Relaxed point defects in PbHfBe4O7 (P63mc)

Each is one defect in a periodic cell, named by the atoms that it adds and removes. Nearby atoms may have rearranged, and its site needn't be the most stable one. Unless it was free, the lattice is the bulk crystal's, which may come from another functional.

One O vacancy (Be32Hf8O55Pb8), relaxed in r2SCAN:
103
Lattice="-5.5642 0 9.1288 0 0 -18.2576 5.5642 -9.6375 0" pbc="T T T"
Be 2.772 -4.814 -17.665
Be -0.006 -0.009 -17.66
O -0.011 -0.017 -14.793
Hf 2.784 -8.043 -13.696
Hf -0.015 -3.207 -13.701
Be 0.001 -0.006 -13.095
O 4.257 -8.881 -12.509
O 2.74 -6.336 -12.512
O 1.469 -4.051 -12.494
O 0.012 -1.517 -12.49
Be 4.168 -8.826 -10.851
Be 2.78 -6.427 -10.855
Be 1.386 -8.824 -10.843
Be -1.402 -4.011 -10.841
Be 1.399 -4.013 -10.839
Be -0.001 -1.594 -10.842
O 2.775 -9.59 -10.423
O 4.102 -7.263 -10.407
O 1.419 -7.245 -10.392
O 0 -4.743 -10.364
O -1.334 -2.435 -10.352
O 1.333 -2.439 -10.364
O 5.559 -9.631 -10.229
Hf -0.03 -6.411 -9.14
Hf -2.792 -1.541 -9.111
Be 5.554 -9.627 -8.531
Pb -0.048 -3.122 -7.96
O -0.002 -8.116 -7.918
O -1.471 -5.573 -7.924
O 1.464 -5.572 -7.919
O -2.789 -3.289 -7.938
O -4.257 -0.757 -7.905
O -1.283 -0.8 -7.914
Pb 2.556 -7.897 -7.639
Be -0.11 -8.139 -6.317
Be -1.383 -5.623 -6.291
Be 1.433 -5.474 -6.315
Be -2.777 -3.225 -6.286
Be -4.174 -0.823 -6.264
Be -1.376 -0.808 -6.271
O -1.285 -7.197 -5.778
O 0.031 -4.917 -5.78
O -4.103 -2.385 -5.784
O -1.44 -2.39 -5.802
O -2.774 -0.095 -5.756
O -2.766 -4.825 -5.673
Hf 0.011 -3.208 -4.551
Hf 2.851 -8.064 -4.51
Be -2.776 -4.822 -3.976
Pb 0.1 -6.488 -3.548
O 1.318 -8.863 -3.374
O 2.765 -6.346 -3.371
O 1.467 -4.068 -3.357
O -1.472 -4.049 -3.369
O 0.023 -1.52 -3.362
O 4.27 -8.895 -3.344
Pb -2.796 -1.675 -3.347
Be 1.38 -8.834 -1.712
Be 4.18 -8.842 -1.694
Be 2.771 -6.415 -1.709
Be -1.386 -4.029 -1.721
Be 1.394 -4.022 -1.704
Be 0.007 -1.601 -1.711
O 2.776 -9.567 -1.234
O 1.456 -7.268 -1.213
O 4.105 -7.262 -1.233
O 0.002 -4.723 -1.192
O -1.333 -2.44 -1.249
O 1.34 -2.438 -1.226
O -2.78 -4.82 -1.099
Hf -0.075 -6.45 -0.041
Hf -2.765 -1.605 0.009
Be -2.776 -4.809 0.588
Pb 2.65 -8.003 1.143
O 0.059 -8.118 1.205
O -1.466 -5.564 1.217
O 1.454 -5.581 1.183
O -2.781 -3.298 1.195
Pb 0.034 -3.272 1.159
O -4.248 -0.764 1.194
O -1.314 -0.759 1.198
Be 0.013 -8.037 2.845
Be 1.405 -5.62 2.831
Be -2.778 -3.194 2.839
Be -4.175 -0.802 2.848
Be -1.406 -0.817 2.836
Be -1.373 -5.613 2.858
O 1.349 -7.192 3.318
O 0.016 -4.885 3.331
O -4.121 -2.378 3.318
O -1.454 -2.374 3.327
O -2.786 -0.07 3.324
O -1.304 -7.187 3.365
O -2.772 -4.799 3.468
O -5.561 -0.001 3.47
Be -2.777 -4.814 5.172
Be -5.546 -0.008 5.159
O 1.315 -8.869 5.756
Pb 0.086 -6.4 5.78
O -1.466 -4.059 5.77
Pb -2.781 -1.594 5.814
O -2.779 -4.821 8.028
O -5.562 0.001 8.039
